Relaxed structures: F-43m SiC(100) on P42/mnm SnO2(100)

6 cells of SiC(100) on 4 of SnO2(100), with [011] along [001]; the film is strained by +4.2% and +3.0% in the plane and −2.6% along its normal. The learned potential PET-MAD placed the film on the substrate, for up to three pairs of terminations. DFT then relaxed up to 6 Å on each side of the interface, with the rest of the substrate held and the rest of the film rigid, and the same atoms of each slab alone.

The interface (54 C, 64 O, 54 Si and 32 Sn atoms), relaxed in r2SCAN+rVV10:
204
Lattice="-6.4097 0 0 -3.2048 -9.5039 0 0 0 51.84" pbc="T T F"
O -6.411 -7.779 6.772
O -3.206 -7.779 6.772
O -6.411 -3.027 6.772
O -3.206 -3.027 6.772
Sn -8.013 -7.183 7.806
Sn -4.808 -7.183 7.806
Sn -4.808 -2.431 7.806
Sn -1.603 -2.431 7.806
O -6.41 -6.079 8.665
O -3.205 -6.079 8.665
O -6.41 -1.327 8.665
O -3.205 -1.327 8.665
O -8.013 -8.531 9.323
O -4.809 -8.531 9.323
O -4.809 -3.779 9.323
O -1.604 -3.779 9.323
Sn -6.411 -9.499 10.208
Sn -3.206 -9.499 10.208
Sn -6.411 -4.747 10.208
Sn -3.206 -4.747 10.208
O -8.013 -5.681 11.116
O -4.809 -5.681 11.116
O -4.809 -0.93 11.116
O -1.604 -0.93 11.116
O -6.41 -8.053 11.667
O -3.205 -8.053 11.667
O -6.41 -3.301 11.667
O -3.205 -3.301 11.667
Sn -8.012 -7.128 12.58
Sn -4.807 -7.128 12.58
Sn -4.807 -2.376 12.58
Sn -1.602 -2.376 12.58
O -6.41 -6.204 13.504
O -3.205 -6.204 13.504
O -6.41 -1.452 13.504
O -3.205 -1.452 13.504
O -8.012 -8.58 14.032
O -4.807 -8.58 14.032
O -4.807 -3.828 14.032
O -1.602 -3.828 14.032
Sn -6.41 -4.752 14.956
Sn -3.205 -4.752 14.956
Sn -3.205 0 14.956
Sn 0 0 14.956
O -8.012 -5.676 15.879
O -4.807 -5.676 15.879
O -4.807 -0.923 15.879
O -1.602 -0.923 15.879
O -6.41 -8.052 16.408
O -3.205 -8.052 16.408
O -6.41 -3.3 16.408
O -3.205 -3.3 16.408
Sn -8.012 -7.128 17.332
Sn -4.807 -7.128 17.332
Sn -4.807 -2.376 17.332
Sn -1.602 -2.376 17.332
O -6.41 -6.204 18.256
O -3.205 -6.204 18.256
O -6.41 -1.452 18.256
O -3.205 -1.452 18.256
O -8.012 -8.58 18.784
O -4.807 -8.58 18.784
O -4.807 -3.828 18.784
O -1.602 -3.828 18.784
Sn -6.41 -4.752 19.708
Sn -3.205 -4.752 19.708
Sn -3.205 0 19.708
Sn 0 0 19.708
O -8.013 -5.692 20.643
O -4.806 -0.896 20.642
O -1.6 -0.896 20.631
O -4.809 -5.687 20.669
O -6.388 -3.302 21.103
O -3.206 -3.246 21.09
O -6.42 -8.077 21.21
O -3.217 -8.075 21.191
Sn -4.823 -2.389 22.05
Sn -1.553 -2.36 22.034
Sn -8.027 -7.154 22.097
Sn -4.815 -7.157 22.127
O -3.195 -1.564 22.987
O -3.198 -6.318 23.102
O -6.433 -6.244 23.089
O -6.383 -1.564 23.087
O -1.652 -3.971 23.257
O -4.724 -3.942 23.474
O -4.895 -8.627 23.595
O -8.023 -8.595 23.653
Sn -6.444 -4.589 24.262
Sn -3.267 -0.19 24.383
Sn -3.146 -4.77 24.513
Sn -3.28 -9.045 24.886
O -4.605 -6.199 25.458
O -1.605 -0.736 25.577
C -3.633 -7.209 26.065
C -6.764 -3.687 26.06
O -3.955 -2.77 26.152
O -6.912 -7.076 26.335
C -3.899 -1.289 26.254
Si -8.448 -6.969 27.044
Si -5.305 -6.955 26.952
Si -1.877 -3.842 27.003
Si -5.32 -3.588 27.096
Si -2.276 -0.783 27.099
Si -5.391 -0.638 27.093
C -8.511 -8.553 28.126
C -5.354 -8.623 28.062
C -2.071 -5.389 28.085
C -5.218 -5.337 28.054
C -2.073 -2.309 28.15
C -5.397 -2.173 28.269
Si -3.737 -8.584 29.141
Si -6.854 -5.37 29.144
Si -3.677 -5.397 29.145
Si -6.911 -8.586 29.168
Si -3.717 -2.239 29.219
Si -6.946 -2.242 29.263
C -6.888 -6.978 30.213
C -3.706 -6.99 30.213
C -6.91 -3.837 30.279
C -3.701 -3.832 30.253
C -3.708 -0.65 30.265
C -0.53 -0.636 30.269
Si -8.51 -6.989 31.279
Si -5.297 -6.986 31.289
Si -5.305 -3.829 31.312
Si -2.103 -3.832 31.313
Si -5.321 -0.651 31.305
Si -2.112 -0.644 31.317
C -8.513 -8.574 32.372
C -5.308 -8.574 32.372
C -5.308 -5.406 32.372
C -2.103 -5.406 32.372
C -5.308 -2.238 32.372
C -2.103 -2.238 32.372
Si -6.911 -8.574 33.427
Si -3.706 -8.574 33.427
Si -6.911 -5.406 33.427
Si -3.706 -5.406 33.427
Si -6.911 -2.238 33.427
Si -3.706 -2.238 33.427
C -6.911 -6.99 34.491
C -3.706 -6.99 34.491
C -6.91 -3.822 34.491
C -3.706 -3.822 34.491
C -3.706 -0.654 34.491
C -0.501 -0.654 34.491
Si -8.513 -6.99 35.546
Si -5.309 -6.99 35.546
Si -5.309 -3.822 35.546
Si -2.104 -3.822 35.546
Si -5.309 -0.654 35.546
Si -2.104 -0.654 35.546
C -8.513 -8.574 36.609
C -5.308 -8.574 36.609
C -5.308 -5.406 36.609
C -2.103 -5.406 36.609
C -5.308 -2.238 36.609
C -2.103 -2.238 36.609
Si -6.911 -8.574 37.664
Si -3.706 -8.574 37.664
Si -6.911 -5.406 37.664
Si -3.706 -5.406 37.664
Si -6.911 -2.238 37.664
Si -3.706 -2.238 37.664
C -6.911 -6.99 38.728
C -3.706 -6.99 38.728
C -6.91 -3.822 38.728
C -3.706 -3.822 38.728
C -3.706 -0.654 38.728
C -0.501 -0.654 38.728
Si -8.513 -6.992 39.772
Si -5.308 -6.988 39.771
Si -5.308 -3.824 39.772
Si -2.103 -3.82 39.771
Si -5.308 -0.652 39.771
Si -2.103 -0.655 39.772
C -8.512 -8.574 40.85
C -5.307 -8.573 40.836
C -5.308 -5.406 40.85
C -2.102 -5.405 40.836
C -5.307 -2.237 40.836
C -2.103 -2.238 40.85
Si -6.893 -8.572 41.884
Si -3.722 -8.571 41.885
Si -6.927 -5.403 41.885
Si -3.688 -5.404 41.884
Si -6.893 -2.236 41.884
Si -3.722 -2.235 41.885
C -6.91 -6.987 42.957
C -3.705 -6.986 42.957
C -6.91 -3.818 42.957
C -3.705 -3.819 42.957
C -0.5 -0.651 42.957
C -3.705 -0.65 42.957
Si -8.51 -7.292 43.952
Si -5.307 -6.692 43.965
Si -5.305 -4.124 43.952
Si -2.102 -3.524 43.965
Si -2.1 -0.956 43.952
Si -5.307 -0.356 43.965
C -8.522 -8.57 45.099
C -5.317 -5.402 45.099
C -2.112 -2.234 45.099

The strained slab of F-43m SiC(100) alone (54 C and 54 Si atoms), relaxed in r2SCAN+rVV10:
108
Lattice="-6.4097 0 0 -3.2048 -9.5039 0 0 0 33.6" pbc="T T F"
C -3.704 -6.973 7.219
C -6.908 -3.805 7.219
C -3.704 -0.638 7.219
Si -4.957 -7.072 8.363
Si -2.45 -7.072 8.363
Si -5.655 -3.904 8.363
Si -1.752 -3.904 8.363
Si -4.957 -0.736 8.363
Si -2.45 -0.736 8.364
C -8.52 -8.657 9.37
C -5.297 -8.657 9.371
C -5.315 -5.49 9.37
C -2.092 -5.489 9.371
C -5.297 -2.321 9.371
C -2.11 -2.321 9.371
Si -3.703 -8.667 10.437
Si -6.909 -8.645 10.427
Si -6.908 -5.499 10.437
Si -3.704 -5.477 10.427
Si -6.909 -2.309 10.427
Si -3.704 -2.331 10.437
C -6.908 -7.074 11.502
C -3.704 -7.07 11.495
C -6.909 -3.902 11.496
C -3.704 -3.906 11.502
C -3.704 -0.734 11.496
C -0.499 -0.738 11.502
Si -8.515 -7.071 12.556
Si -5.302 -7.071 12.556
Si -5.31 -3.903 12.556
Si -2.097 -3.903 12.556
Si -5.302 -0.735 12.556
Si -2.105 -0.735 12.556
C -8.511 -8.655 13.622
C -5.306 -8.655 13.622
C -5.306 -5.487 13.622
C -2.101 -5.487 13.622
C -5.306 -2.319 13.622
C -2.101 -2.319 13.622
Si -6.909 -8.654 14.677
Si -3.704 -8.654 14.677
Si -6.909 -5.486 14.677
Si -3.704 -5.486 14.677
Si -6.909 -2.318 14.677
Si -3.704 -2.318 14.677
C -6.908 -7.071 15.74
C -3.704 -7.071 15.74
C -6.908 -3.903 15.74
C -3.704 -3.903 15.74
C -3.704 -0.735 15.74
C -0.499 -0.735 15.74
Si -8.511 -7.07 16.796
Si -5.306 -7.07 16.796
Si -5.306 -3.902 16.796
Si -2.102 -3.902 16.796
Si -5.306 -0.734 16.796
Si -2.102 -0.734 16.796
C -8.511 -8.655 17.859
C -5.306 -8.655 17.859
C -5.306 -5.487 17.859
C -2.101 -5.487 17.859
C -5.306 -2.319 17.859
C -2.101 -2.319 17.859
Si -6.909 -8.654 18.914
Si -3.704 -8.654 18.914
Si -6.909 -5.486 18.914
Si -3.704 -5.486 18.914
Si -6.909 -2.318 18.914
Si -3.704 -2.318 18.914
C -6.908 -7.071 19.977
C -3.704 -7.071 19.977
C -6.908 -3.903 19.977
C -3.704 -3.903 19.977
C -3.704 -0.735 19.977
C -0.499 -0.735 19.977
Si -8.511 -7.072 21.021
Si -5.306 -7.069 21.021
Si -5.306 -3.904 21.021
Si -2.101 -3.901 21.021
Si -5.306 -0.733 21.021
Si -2.101 -0.736 21.021
C -8.51 -8.655 22.1
C -5.305 -8.654 22.085
C -5.306 -5.487 22.1
C -2.1 -5.486 22.085
C -5.305 -2.318 22.085
C -2.101 -2.319 22.1
Si -6.89 -8.652 23.134
Si -3.72 -8.652 23.134
Si -6.925 -5.484 23.134
Si -3.686 -5.484 23.134
Si -6.89 -2.317 23.134
Si -3.72 -2.316 23.134
C -6.908 -7.068 24.207
C -3.703 -7.066 24.206
C -6.908 -3.898 24.206
C -3.703 -3.9 24.207
C -3.703 -0.73 24.206
C -0.498 -0.732 24.207
Si -8.508 -7.373 25.201
Si -5.305 -6.772 25.214
Si -5.303 -4.205 25.201
Si -2.1 -3.604 25.214
Si -2.098 -1.037 25.201
Si -5.305 -0.436 25.214
C -8.52 -8.651 26.348
C -5.315 -5.483 26.348
C -2.11 -2.315 26.348

The interface (54 C, 64 O, 54 Si and 32 Sn atoms), relaxed in r2SCAN+rVV10:
204
Lattice="-6.4097 0 0 -3.2048 -9.5039 0 0 0 53.76" pbc="T T F"
O -6.411 -7.779 7.161
O -3.206 -7.779 7.161
O -6.411 -3.027 7.161
O -3.206 -3.027 7.161
Sn -8.013 -7.183 8.195
Sn -4.808 -7.183 8.195
Sn -4.808 -2.431 8.195
Sn -1.603 -2.431 8.195
O -6.41 -6.079 9.054
O -3.205 -6.079 9.054
O -6.41 -1.327 9.054
O -3.205 -1.327 9.054
O -8.013 -8.531 9.712
O -4.809 -8.531 9.712
O -4.809 -3.779 9.712
O -1.604 -3.779 9.712
Sn -6.411 -9.499 10.597
Sn -3.206 -9.499 10.597
Sn -6.411 -4.747 10.597
Sn -3.206 -4.747 10.597
O -8.013 -5.681 11.505
O -4.809 -5.681 11.505
O -4.809 -0.93 11.505
O -1.604 -0.93 11.505
O -6.41 -8.053 12.056
O -3.205 -8.053 12.056
O -6.41 -3.301 12.056
O -3.205 -3.301 12.056
Sn -8.012 -7.128 12.969
Sn -4.807 -7.128 12.969
Sn -4.807 -2.376 12.969
Sn -1.602 -2.376 12.969
O -6.41 -6.204 13.892
O -3.205 -6.204 13.892
O -6.41 -1.452 13.892
O -3.205 -1.452 13.892
O -8.012 -8.58 14.421
O -4.807 -8.58 14.421
O -4.807 -3.828 14.421
O -1.602 -3.828 14.421
Sn -6.41 -4.752 15.345
Sn -3.205 -4.752 15.345
Sn -3.205 0 15.345
Sn 0 0 15.345
O -8.012 -5.676 16.268
O -4.807 -5.676 16.268
O -4.807 -0.923 16.268
O -1.602 -0.923 16.268
O -6.41 -8.052 16.797
O -3.205 -8.052 16.797
O -6.41 -3.3 16.797
O -3.205 -3.3 16.797
Sn -8.012 -7.128 17.721
Sn -4.807 -7.128 17.721
Sn -4.807 -2.376 17.721
Sn -1.602 -2.376 17.721
O -6.41 -6.204 18.644
O -3.205 -6.204 18.644
O -6.41 -1.452 18.644
O -3.205 -1.452 18.644
O -8.012 -8.58 19.173
O -4.807 -8.58 19.173
O -4.807 -3.828 19.173
O -1.602 -3.828 19.173
Sn -6.41 -4.752 20.097
Sn -3.205 -4.752 20.097
Sn -3.205 0 20.097
Sn 0 0 20.097
O -7.999 -5.687 20.987
O -4.82 -5.686 20.987
O -4.799 -0.921 21.033
O -1.61 -0.921 21.033
O -3.204 -8.024 21.483
O -6.409 -8.059 21.567
O -6.409 -3.359 21.573
O -3.204 -3.333 21.649
Sn -8.018 -7.121 22.43
Sn -4.801 -7.12 22.429
Sn -4.853 -2.355 22.514
Sn -1.555 -2.355 22.514
O -3.204 -6.085 23.159
O -6.409 -6.071 23.448
O -3.204 -1.474 23.441
O -6.409 -1.557 23.49
O -8.055 -8.357 23.968
O -4.761 -8.354 23.968
O -4.781 -3.755 24.114
O -1.627 -3.754 24.114
Sn -6.407 -9.257 24.41
Sn -3.204 -4.833 24.632
Sn -6.41 -4.75 24.978
O -8.364 -5.846 25.931
O -4.442 -5.845 25.936
O -4.436 -0.393 26.079
O -1.957 -0.395 26.077
Sn -6.402 -0.151 26.754
Si -3.196 -6.175 27.046
Si -3.195 -0.342 27.205
Si -6.402 -3.589 27.322
C -3.195 -7.873 27.98
C -6.401 -1.899 28.07
C -6.399 -8.341 28.216
C -3.194 -4.916 28.343
C -3.196 -1.741 28.313
C -6.399 -4.963 28.384
Si -7.99 -8.072 29.157
Si -4.809 -8.072 29.158
Si -8.008 -4.935 29.295
Si -4.791 -4.935 29.295
Si -4.787 -1.821 29.257
Si -1.605 -1.821 29.258
C -8.005 -6.555 30.317
C -4.794 -6.555 30.317
C -4.857 -0.182 30.266
C -1.533 -0.182 30.267
C -4.805 -3.349 30.365
C -1.585 -3.349 30.365
Si -3.195 -0.182 31.32
Si -6.399 -6.546 31.363
Si -3.195 -6.548 31.369
Si -6.4 -3.355 31.401
Si -3.195 -3.345 31.391
Si -6.399 -0.187 31.378
C -6.4 -8.124 32.425
C -3.195 -8.114 32.45
C -6.4 -4.955 32.437
C -3.195 -4.948 32.433
C -3.195 -1.755 32.43
C -6.4 -1.77 32.453
Si -8.002 -8.112 33.495
Si -4.797 -8.112 33.495
Si -8.002 -4.944 33.495
Si -4.797 -4.944 33.495
Si -4.797 -1.776 33.495
Si -1.592 -1.776 33.495
C -8.002 -6.529 34.558
C -4.797 -6.529 34.558
C -4.797 -3.361 34.558
C -1.592 -3.361 34.558
C -4.797 -0.193 34.558
C -1.592 -0.193 34.558
Si -6.4 -6.528 35.613
Si -3.195 -6.528 35.613
Si -6.4 -3.36 35.613
Si -3.195 -3.36 35.613
Si -6.4 -0.193 35.613
Si -3.195 -0.193 35.613
C -6.399 -8.113 36.676
C -3.194 -8.113 36.676
C -6.399 -4.945 36.676
C -3.194 -4.945 36.676
C -6.399 -1.777 36.676
C -3.194 -1.777 36.676
Si -8.002 -8.112 37.732
Si -4.797 -8.112 37.732
Si -8.002 -4.944 37.732
Si -4.797 -4.944 37.732
Si -4.797 -1.776 37.732
Si -1.592 -1.776 37.732
C -8.002 -6.529 38.795
C -4.797 -6.529 38.795
C -4.797 -3.361 38.795
C -1.592 -3.361 38.795
C -4.797 -0.193 38.795
C -1.592 -0.193 38.795
Si -6.4 -6.528 39.85
Si -3.195 -6.528 39.85
Si -6.4 -3.36 39.85
Si -3.195 -3.36 39.85
Si -6.4 -0.193 39.85
Si -3.195 -0.193 39.85
C -6.413 -8.112 40.911
C -3.181 -8.112 40.911
C -6.385 -4.944 40.911
C -3.208 -4.944 40.911
C -6.413 -1.776 40.911
C -3.181 -1.776 40.911
Si -4.797 -8.112 41.93
Si -8.002 -4.944 41.93
Si -4.797 -1.776 41.93
Si -8.002 -8.112 41.998
Si -4.797 -4.944 41.998
Si -1.592 -1.776 41.998
C -4.797 -6.615 43.037
C -8.001 -6.441 43.038
C -1.592 -3.447 43.037
C -4.796 -3.273 43.038
C -4.797 -0.279 43.037
C -1.592 -0.105 43.038
Si -6.399 -6.528 44.116
Si -3.195 -6.528 44.115
Si -6.4 -3.36 44.115
Si -3.194 -3.36 44.116
Si -6.399 -0.192 44.116
Si -3.195 -0.192 44.115
C -8.948 -8.111 45.031
C -7.055 -8.111 45.03
C -5.743 -4.943 45.031
C -3.85 -4.943 45.03
C -2.539 -1.775 45.031
C -0.645 -1.775 45.03
Si -8.004 -8.119 46.63
Si -4.8 -4.951 46.63
Si -1.595 -1.783 46.63

The strained slab of F-43m SiC(100) alone (54 C and 54 Si atoms), relaxed in r2SCAN+rVV10:
108
Lattice="-6.4097 0 0 -3.2048 -9.5039 0 0 0 33.6" pbc="T T F"
Si -3.192 -6.509 6.796
Si -6.397 -3.339 6.798
Si -3.193 -0.174 6.797
C -6.397 -8.83 8.46
C -3.192 -7.357 8.46
C -3.19 -5.66 8.46
C -6.395 -4.186 8.462
C -6.398 -2.491 8.461
C -3.193 -1.022 8.461
Si -7.997 -8.09 9.344
Si -4.796 -8.09 9.344
Si -7.998 -4.922 9.345
Si -4.793 -4.924 9.345
Si -4.796 -1.755 9.345
Si -1.589 -1.752 9.345
C -7.896 -6.506 10.433
C -4.897 -6.507 10.435
C -4.693 -3.34 10.434
C -1.691 -3.337 10.434
C -4.897 -0.171 10.433
C -1.487 -0.17 10.434
Si -6.398 -6.506 11.537
Si -3.191 -6.506 11.456
Si -6.396 -3.338 11.457
Si -3.193 -3.338 11.536
Si -6.398 -0.171 11.536
Si -3.192 -0.172 11.456
C -6.396 -8.106 12.564
C -3.193 -8.075 12.564
C -6.397 -4.906 12.564
C -3.192 -4.937 12.564
C -6.396 -1.77 12.564
C -3.192 -1.74 12.565
Si -7.999 -8.091 13.623
Si -4.795 -8.091 13.623
Si -7.999 -4.923 13.623
Si -4.795 -4.923 13.623
Si -4.795 -1.755 13.623
Si -1.59 -1.755 13.623
C -7.999 -6.507 14.686
C -4.794 -6.507 14.686
C -4.794 -3.339 14.686
C -1.589 -3.339 14.686
C -4.794 -0.171 14.686
C -1.589 -0.171 14.686
Si -6.397 -6.507 15.741
Si -3.192 -6.507 15.741
Si -6.397 -3.339 15.741
Si -3.192 -3.339 15.741
Si -6.397 -0.171 15.741
Si -3.192 -0.171 15.741
C -6.396 -8.091 16.804
C -3.192 -8.091 16.804
C -6.396 -4.923 16.804
C -3.192 -4.923 16.804
C -6.396 -1.755 16.804
C -3.192 -1.755 16.804
Si -7.999 -8.091 17.86
Si -4.795 -8.091 17.86
Si -7.999 -4.923 17.86
Si -4.795 -4.923 17.86
Si -4.795 -1.755 17.86
Si -1.59 -1.755 17.86
C -7.999 -6.507 18.923
C -4.794 -6.507 18.923
C -4.794 -3.339 18.923
C -1.589 -3.339 18.923
C -4.794 -0.171 18.923
C -1.589 -0.171 18.923
Si -6.397 -6.507 19.978
Si -3.192 -6.507 19.978
Si -6.397 -3.339 19.978
Si -3.192 -3.339 19.978
Si -6.397 -0.171 19.978
Si -3.192 -0.171 19.978
C -6.411 -8.091 21.039
C -3.178 -8.09 21.039
C -6.383 -4.922 21.039
C -3.206 -4.923 21.039
C -6.411 -1.755 21.039
C -3.178 -1.754 21.039
Si -7.999 -8.09 22.125
Si -4.795 -8.09 22.058
Si -8 -4.922 22.058
Si -4.794 -4.922 22.125
Si -4.795 -1.754 22.058
Si -1.59 -1.754 22.125
C -4.794 -6.593 23.165
C -7.999 -6.419 23.166
C -1.589 -3.425 23.165
C -4.794 -3.251 23.166
C -4.794 -0.257 23.165
C -1.589 -0.083 23.166
Si -6.396 -6.506 24.244
Si -3.192 -6.506 24.243
Si -6.397 -3.338 24.243
Si -3.191 -3.338 24.244
Si -6.396 -0.17 24.244
Si -3.192 -0.17 24.243
C -8.945 -8.089 25.159
C -7.052 -8.089 25.157
C -5.741 -4.921 25.159
C -3.847 -4.921 25.157
C -2.536 -1.753 25.159
C -0.642 -1.754 25.157
Si -8.002 -8.097 26.758
Si -4.797 -4.929 26.758
Si -1.592 -1.761 26.758
